Relaxed crystal structures

NbMoN2 (P-6m2), relaxed in r2SCAN:
{"group": "P-6m2", "cell": {"a": 2.912, "c": 5.7}, "sites": [["Nb", "1a", 0, 0, 0], ["Mo", "1b", 0, 0, 0.5], ["N", "2h", "1/3", "2/3", 0.2548]]}

Sc2ZrN3 (I4/mmm), relaxed in r2SCAN:
{"group": "I4/mmm", "cell": {"a": 3.203, "c": 13.548}, "sites": [["Zr", "2a", 0, 0, 0], ["Sc", "4e", 0, 0, 0.3308], ["N", "2b", 0, 0, 0.5], ["N", "4e", 0, 0, 0.1663]]}
